Relaxed surfaces of TiMn3Si4Co8 (Pm-3m)

Miller indices refer to the conventional cell with roughly a = 5.6 Å. A slab's termination, or an adsorbate's site, needn't be the most stable one. Unless it was free, the lattice is the bulk crystal's, which may come from another functional.

A (110) slab (24 Co, 9 Mn, 12 Si and 3 Ti atoms, net moment 53 μB), relaxed in r2SCAN with the first 16 atoms held:
48
Lattice="5.6197 0 0 0 7.9474 0 0 0 24.635" pbc="T T F"
Ti 0 0 11.324
Si 2.81 0 11.324
Co 1.404 1.986 11.324
Co 4.215 1.986 11.324
Mn 0 3.974 11.324
Si 2.81 3.974 11.324
Co 1.404 5.961 11.324
Co 4.215 5.961 11.324
Co 1.404 0 13.31
Co 4.215 0 13.31
Si 0 1.987 13.311
Mn 2.81 1.987 13.311
Co 1.404 3.974 13.311
Co 4.215 3.974 13.311
Si 0 5.961 13.311
Mn 2.81 5.961 13.311
Ti 0 3.974 7.194
Mn 0 0 7.254
Si 2.81 0 7.438
Co 1.472 2.014 7.419
Co 4.148 2.014 7.419
Si 2.81 3.974 7.377
Co 1.472 5.933 7.419
Co 4.148 5.933 7.419
Co 1.395 0 9.346
Co 4.225 0 9.346
Si 0 1.994 9.293
Co 1.373 3.974 9.314
Co 4.246 3.974 9.314
Si 0 5.953 9.293
Mn 2.81 1.997 9.378
Mn 2.81 5.951 9.378
Mn 0 0 15.282
Co 1.416 1.98 15.283
Co 4.204 1.98 15.283
Ti 0 3.974 15.307
Si 2.81 3.974 15.344
Co 1.416 5.967 15.283
Co 4.204 5.967 15.283
Si 2.81 0 15.362
Si 0 1.964 17.214
Si 0 5.984 17.214
Co 1.338 0 17.269
Co 4.282 0 17.269
Mn 2.81 1.983 17.346
Co 1.323 3.974 17.259
Co 4.296 3.974 17.259
Mn 2.81 5.964 17.346

A (111) slab (32 Co, 12 Mn, 16 Si and 4 Ti atoms, net moment 68.9 μB), relaxed in r2SCAN with the first 24 atoms held:
64
Lattice="7.9474 0 0 3.9737 6.8827 0 0 0 26.8673" pbc="T T F"
Co 0 0 11.407
Co 3.974 0.001 11.405
Co 1.988 3.441 11.405
Co 5.96 3.441 11.405
Si 1.987 1.147 12.217
Si 5.961 1.147 12.217
Si 3.974 4.588 12.217
Si 7.947 4.588 12.217
Co 3.974 2.294 13.027
Co 7.947 2.293 13.028
Co 5.96 5.736 13.028
Co 9.935 5.736 13.028
Ti 0 0 13.839
Mn 3.974 0 13.839
Mn 1.987 3.441 13.839
Mn 5.961 3.441 13.839
Co 1.986 1.147 14.65
Co 5.961 1.147 14.65
Co 3.974 4.589 14.65
Co 7.947 4.588 14.651
Si 3.974 2.294 15.461
Si 7.947 2.294 15.461
Si 5.961 5.736 15.461
Si 9.934 5.736 15.461
Mn 1.923 1.11 7.323
Mn 6.024 1.11 7.323
Mn 3.974 4.662 7.323
Ti 7.947 4.588 7.357
Co 3.974 2.294 8.279
Co 7.947 2.35 8.287
Co 6.008 5.708 8.287
Co 9.886 5.708 8.287
Si 0 0 8.898
Si 3.974 0.014 8.899
Si 1.999 3.434 8.899
Si 5.948 3.434 8.899
Co 1.967 1.136 9.801
Co 5.98 1.136 9.801
Co 3.974 4.611 9.801
Co 7.947 4.588 9.767
Ti 3.974 2.294 10.564
Mn 7.947 2.298 10.627
Mn 5.964 5.734 10.627
Mn 9.931 5.734 10.627
Co 0 0 16.262
Co 5.964 3.443 16.263
Co 9.931 3.443 16.263
Co 7.947 6.878 16.263
Mn 1.991 1.149 17.068
Mn 5.957 1.149 17.068
Mn 3.974 4.584 17.068
Ti 7.947 4.588 17.106
Co 3.974 2.294 18.018
Co 7.947 2.283 17.998
Co 5.951 5.741 17.998
Co 9.944 5.741 17.998
Si 0 0 18.65
Si 5.963 3.443 18.644
Si 9.932 3.443 18.644
Si 7.947 6.88 18.644
Co 1.988 1.148 19.414
Co 5.96 1.148 19.414
Co 3.974 4.588 19.414
Co 7.947 4.588 19.417

A (210) slab (40 Co, 15 Mn, 20 Si and 5 Ti atoms, net moment 89.9 μB), relaxed in r2SCAN with the first 28 atoms held:
80
Lattice="5.6197 0 0 0 12.566 0 0 0 27.266" pbc="T T F"
Co 1.404 4.397 11.748
Co 4.215 4.397 11.748
Co 1.404 10.681 11.749
Co 4.215 10.681 11.749
Si 0 0 12.376
Mn 2.81 0 12.376
Mn 0 6.283 12.376
Si 2.81 6.283 12.376
Co 1.404 1.885 13.004
Co 4.215 1.885 13.004
Co 1.404 8.169 13.005
Co 4.215 8.169 13.005
Si 0 3.77 13.633
Mn 2.81 3.77 13.633
Ti 0 10.053 13.633
Si 2.81 10.053 13.633
Co 1.404 5.654 14.262
Co 4.215 5.654 14.262
Co 1.404 11.937 14.261
Co 4.215 11.937 14.261
Mn 0 1.257 14.89
Si 2.81 1.257 14.89
Si 0 7.54 14.89
Mn 2.81 7.54 14.89
Co 1.404 3.142 15.518
Co 4.215 3.142 15.518
Co 1.404 9.425 15.517
Co 4.215 9.425 15.517
Mn 2.81 9.99 7.32
Si 0 10.177 7.522
Co 1.376 11.929 8.029
Co 4.243 11.929 8.029
Co 1.461 5.609 8.083
Co 4.159 5.609 8.083
Ti 0 7.477 8.432
Mn 2.81 1.308 8.534
Si 0 1.2 8.666
Si 2.81 7.481 8.667
Co 1.332 3.203 9.196
Co 4.288 3.203 9.196
Co 1.405 9.39 9.242
Co 4.214 9.39 9.242
Si 2.81 11.32 9.825
Mn 2.81 5.01 9.899
Si 0 5.064 9.863
Mn 0 11.303 9.894
Co 1.419 0.632 10.501
Co 4.201 0.632 10.501
Co 1.376 6.937 10.482
Co 4.244 6.937 10.482
Ti 0 2.528 11.083
Si 2.81 2.54 11.055
Si 0 8.799 11.105
Mn 2.81 8.798 11.126
Ti 0 5.027 16.146
Si 2.81 5.023 16.151
Si 0 11.285 16.205
Mn 2.81 11.311 16.155
Co 1.366 0.608 16.81
Co 4.254 0.608 16.81
Co 1.424 6.902 16.771
Co 4.196 6.902 16.771
Si 0 2.498 17.42
Mn 2.81 2.511 17.352
Mn 0 8.815 17.36
Si 2.81 8.765 17.398
Co 1.393 4.433 18.043
Co 4.226 4.433 18.043
Co 1.491 10.614 18.068
Co 4.128 10.614 18.068
Si 2.81 0.005 18.63
Si 0 6.367 18.605
Mn 2.81 6.332 18.824
Ti 0 12.467 18.811
Co 1.43 1.85 19.195
Co 4.189 1.85 19.195
Co 1.327 8.328 19.217
Co 4.293 8.328 19.217
Si 2.81 3.62 19.707
Mn 0 3.779 19.957

A (221) slab (48 Co, 18 Mn, 24 Si and 6 Ti atoms, net moment 106.3 μB), relaxed in r2SCAN with the first 36 atoms held:
96
Lattice="7.9474 0 0 3.9737 11.9211 0 0 0 25.9401" pbc="T T F"
Co 3.974 4.636 11.096
Co 7.947 4.635 11.097
Co 5.96 10.596 11.096
Co 9.935 10.596 11.096
Si 0 0 11.565
Si 3.974 0 11.565
Mn 1.987 5.961 11.565
Mn 5.961 5.961 11.565
Co 1.986 1.325 12.033
Co 5.961 1.325 12.033
Co 3.974 7.286 12.033
Co 7.947 7.285 12.034
Mn 3.974 2.649 12.502
Ti 7.947 2.649 12.502
Si 5.961 8.61 12.502
Si 9.934 8.61 12.502
Co 1.986 3.973 12.97
Co 5.961 3.973 12.97
Co 3.974 9.934 12.969
Co 7.947 9.934 12.97
Si 3.974 5.298 13.438
Si 7.947 5.298 13.438
Mn 5.961 11.259 13.438
Mn 9.934 11.259 13.438
Co 3.974 0.663 13.907
Co 7.947 0.663 13.906
Co 5.961 6.623 13.907
Co 9.934 6.623 13.907
Si 1.987 1.987 14.375
Si 5.961 1.987 14.375
Mn 3.974 7.947 14.375
Ti 7.947 7.947 14.375
Co 3.974 3.311 14.844
Co 7.947 3.311 14.842
Co 5.961 9.272 14.843
Co 9.934 9.272 14.843
Co 1.979 0.069 7.486
Co 5.968 0.069 7.486
Mn 5.965 7.143 7.826
Mn 9.929 7.143 7.826
Si 3.974 1.342 7.925
Si 7.947 1.38 7.934
Co 1.999 2.586 8.336
Co 5.948 2.586 8.336
Co 3.974 8.682 8.398
Co 7.947 8.65 8.358
Ti 3.974 4.081 8.616
Mn 7.947 4.073 8.63
Si 5.976 9.949 8.793
Si 9.919 9.949 8.793
Co 7.947 11.232 9.134
Co 3.974 11.269 9.125
Co 2.029 5.257 9.315
Co 5.919 5.257 9.315
Si 3.974 6.622 9.63
Si 7.947 6.586 9.575
Mn 1.997 0.656 9.739
Mn 5.951 0.656 9.739
Co 3.974 2.033 10.17
Co 7.947 2.017 10.182
Co 5.973 7.927 10.165
Co 9.922 7.927 10.165
Si 1.998 3.314 10.613
Si 5.949 3.314 10.613
Ti 3.974 9.26 10.603
Mn 7.947 9.271 10.63
Mn 1.993 4.642 15.297
Mn 5.954 4.642 15.297
Si 7.947 10.586 15.342
Si 3.974 10.576 15.365
Co 7.947 5.949 15.764
Co 3.974 5.989 15.832
Co 5.957 11.893 15.762
Co 9.938 11.893 15.762
Mn 7.947 1.32 16.218
Ti 3.974 1.318 16.263
Si 5.99 7.299 16.304
Si 9.905 7.299 16.304
Co 7.947 8.607 16.625
Co 3.974 8.523 16.678
Co 1.974 2.689 16.777
Co 5.974 2.689 16.777
Si 3.974 3.961 17.131
Si 7.947 3.973 17.139
Mn 5.949 9.833 17.297
Mn 9.946 9.833 17.297
Co 2.03 5.259 17.587
Co 5.918 5.259 17.587
Co 3.974 11.318 17.661
Co 7.947 11.327 17.662
Si 1.956 0.674 17.998
Si 5.992 0.674 17.998
Mn 7.947 6.698 18.116
Ti 3.974 6.777 18.121
Co 3.974 1.964 18.47
Co 7.947 1.981 18.454
